Relaxed crystal structures

Ti15SiO32 (I-4m2), relaxed in r2SCAN+U:
{"group": "I-4m2", "cell": {"a": 7.528, "c": 19.118}, "sites": [["Si", "2a", 0, 0, 0], ["Ti", "2b", 0, 0, 0.5], ["Ti", "4f", 0, 0.5, -0.003], ["Ti", "8h", 0.2481, 0.7481, 0.25], ["Ti", "8i", 0.2488, 0, 0.8794], ["Ti", "8i", 0.249, 0, 0.3743], ["O", "4e", 0, 0, 0.0929], ["O", "4e", 0, 0, 0.3958], ["O", "4f", 0, 0.5, 0.0987], ["O", "4f", 0, 0.5, 0.8944], ["O", "16j", 0.2481, 0.2504, 0.1456], ["O", "8i", 0.24, 0, 0.9839], ["O", "8i", 0.249, 0, 0.7731], ["O", "8i", 0.2494, 0, 0.478], ["O", "8i", 0.249, 0, 0.2714]]}

Ti15SiO32 (P1), relaxed in r2SCAN+U:
{"group": "P1", "cell": {"a": 5.466, "b": 7.532, "c": 14.141, "alpha": 82.37, "beta": 85.91, "gamma": 69.83}, "sites": [["Si", "1a", 0.0062, -0.0016, 0.0006], ["Ti", "1a", 0.018, 0.4954, -0.0003], ["Ti", "1a", 0.2381, 0.8789, 0.2421], ["Ti", "1a", 0.2523, 0.375, 0.2492], ["Ti", "1a", 0.4948, 0.7524, 0.4974], ["Ti", "1a", 0.499, 0.2487, 0.5022], ["Ti", "1a", 0.7513, 0.6247, 0.75], ["Ti", "1a", 0.7528, 0.122, 0.7578], ["Ti", "1a", 0.5848, 0.3378, 0.0607], ["Ti", "1a", 0.576, 0.8428, 0.0591], ["Ti", "1a", 0.8126, 0.2192, 0.3131], ["Ti", "1a", 0.8047, 0.7202, 0.3121], ["Ti", "1a", 0.0552, 0.0947, 0.5652], ["Ti", "1a", 0.0587, 0.5948, 0.5626], ["Ti", "1a", 0.3109, 0.9678, 0.816], ["Ti", "1a", 0.314, 0.4691, 0.8122], ["O", "1a", 0.6777, 0.0688, 0.0455], ["O", "1a", 0.6585, 0.5744, 0.0488], ["O", "1a", 0.8818, 0.9535, 0.3006], ["O", "1a", 0.8855, 0.4542, 0.3007], ["O", "1a", 0.134, 0.8289, 0.5529], ["O", "1a", 0.1345, 0.327, 0.5547], ["O", "1a", 0.3882, 0.7026, 0.8035], ["O", "1a", 0.3867, 0.2016, 0.8049], ["O", "1a", 0.3353, 0.9269, 0.9543], ["O", "1a", 0.3779, 0.4202, 0.9477], ["O", "1a", 0.6024, 0.8021, 0.1935], ["O", "1a", 0.6197, 0.2962, 0.1972], ["O", "1a", 0.8603, 0.6727, 0.447], ["O", "1a", 0.862, 0.1726, 0.4501], ["O", "1a", 0.1141, 0.5483, 0.6979], ["O", "1a", 0.1086, 0.0458, 0.7043], ["O", "1a", 0.215, 0.4136, 0.113], ["O", "1a", 0.1787, 0.9296, 0.1097], ["O", "1a", 0.4497, 0.2977, 0.3643], ["O", "1a", 0.4459, 0.796, 0.3621], ["O", "1a", 0.6974, 0.1686, 0.6174], ["O", "1a", 0.6972, 0.6743, 0.6145], ["O", "1a", 0.9424, 0.0465, 0.8747], ["O", "1a", 0.9562, 0.5434, 0.8644], ["O", "1a", 0.9496, 0.2508, 0.0087], ["O", "1a", 0.9443, 0.7714, 0.0083], ["O", "1a", 0.1743, 0.1414, 0.2606], ["O", "1a", 0.1707, 0.6422, 0.2572], ["O", "1a", 0.4214, 0.0169, 0.5106], ["O", "1a", 0.4225, 0.5164, 0.5108], ["O", "1a", 0.6756, 0.8891, 0.7664], ["O", "1a", 0.6782, 0.3903, 0.761]]}

TiSi2O6 (C2), relaxed in r2SCAN+U:
{"group": "C2", "cell": {"a": 9.325, "b": 4.904, "c": 5.633, "beta": 91.08}, "sites": [["Ti", "2a", 0, 0, 0], ["Si", "4c", 0.2398, 0.3142, 0.3406], ["O", "4c", 0.0916, 0.2148, 0.2151], ["O", "4c", 0.1314, 0.7954, 0.8479], ["O", "4c", 0.2226, 0.6266, 0.4293]]}

Ti11SiO24 (C2), relaxed in r2SCAN+U:
{"group": "C2", "cell": {"a": 11.879, "b": 9.535, "c": 7.516, "beta": 108.43}, "sites": [["Si", "2a", 0, 0.0017, 0], ["Ti", "2b", 0, 0.995, 0.5], ["Ti", "4c", 0.3268, 0.0023, 0.1631], ["Ti", "4c", 0.3378, -0.0007, 0.669], ["Ti", "4c", -0.0017, 0.2446, 0.2481], ["Ti", "4c", 0.3323, 0.2508, 0.4166], ["Ti", "4c", 0.3362, 0.2539, 0.9178], ["O", "2a", 0, 0.1882, 0], ["O", "2a", 0, 0.8158, 0], ["O", "2b", 0, 0.2, 0.5], ["O", "2b", 0, 0.7908, 0.5], ["O", "4c", 0.3354, 0.2096, 0.1674], ["O", "4c", 0.3285, 0.7956, 0.1634], ["O", "4c", 0.3365, 0.2083, 0.6685], ["O", "4c", 0.3361, 0.7895, 0.669], ["O", "4c", -0.0009, 0.0337, 0.2398], ["O", "4c", -0.0022, 0.4531, 0.246], ["O", "4c", 0.3344, 0.0422, 0.4175], ["O", "4c", 0.3313, 0.4564, 0.4151], ["O", "4c", 0.3369, 0.0464, 0.9182], ["O", "4c", 0.3409, 0.47, 0.9206]]}
